Relaxed crystal structures

Cu3NbTe4 (P-43m), relaxed in r2SCAN:
{"group": "P-43m", "cell": {"a": 5.963}, "sites": [["Cu", "3c", 0, 0.5, 0.5], ["Nb", "1b", 0.5, 0.5, 0.5], ["Te", "4e", 0.2434, 0.2434, 0.2434]]}

Cu3VTe4 (P-43m), relaxed in r2SCAN:
{"group": "P-43m", "cell": {"a": 5.905}, "sites": [["Cu", "3c", 0, 0.5, 0.5], ["V", "1b", 0.5, 0.5, 0.5], ["Te", "4e", 0.2496, 0.2496, 0.2496]]}

BaZnOTe (P63mc), relaxed in r2SCAN:
{"group": "P6_3mc", "cell": {"a": 4.322, "c": 12.808}, "sites": [["Ba", "2b", "1/3", "2/3", 0], ["Zn", "2a", 0, 0, 0.2025], ["O", "2a", 0, 0, 0.0548], ["Te", "2b", "1/3", "2/3", 0.2834]]}

BaZnOTe (Cmcm), relaxed in r2SCAN:
{"group": "Cmcm", "cell": {"a": 4.263, "b": 14.112, "c": 6.292}, "sites": [["Ba", "4c", 0, 0.4087, 0.25], ["Zn", "4c", 0, 0.0868, 0.25], ["O", "4a", 0, 0, 0], ["Te", "4c", 0, 0.6936, 0.25]]}

Tl2CdTe2 (P21/c), relaxed in r2SCAN:
{"group": "P2_1/c", "cell": {"a": 10.16, "b": 7.628, "c": 9.006, "beta": 89.63}, "sites": [["Tl", "4e", 0.0713, 0.2697, -0.0342], ["Tl", "4e", 0.3357, 0.6357, 0.9792], ["Cd", "4e", 0.3824, 0.0736, 0.8386], ["Te", "4e", 0.1406, 0.6081, 0.2989], ["Te", "4e", 0.3763, 0.1167, 0.166]]}

Tl2CdTe2 (Ibam), relaxed in r2SCAN:
{"group": "Ibam", "cell": {"a": 7.339, "b": 14.049, "c": 7.037}, "sites": [["Tl", "8j", 0.1713, 0.3595, 0], ["Cd", "4a", 0, 0, 0.25], ["Te", "8j", 0.214, 0.1171, 0]]}

Tl2CdTe2 (C2/c), no spin, relaxed in r2SCAN:
{"group": "C2/c", "cell": {"a": 10.885, "b": 13.934, "c": 7.109, "beta": 138.18}, "sites": [["Tl", "8f", 0.159, 0.3591, 0.1444], ["Cd", "4e", 0, -0.0064, 0.25], ["Te", "8f", 0.2116, 0.1184, 0.2489]]}

CdZnTe2 (I-42d), no spin, relaxed in r2SCAN:
{"group": "I-42d", "cell": {"a": 6.356, "c": 12.556}, "sites": [["Cd", "4a", 0, 0, 0], ["Zn", "4b", 0, 0, 0.5], ["Te", "8d", 0.2744, 0.25, 0.125]]}
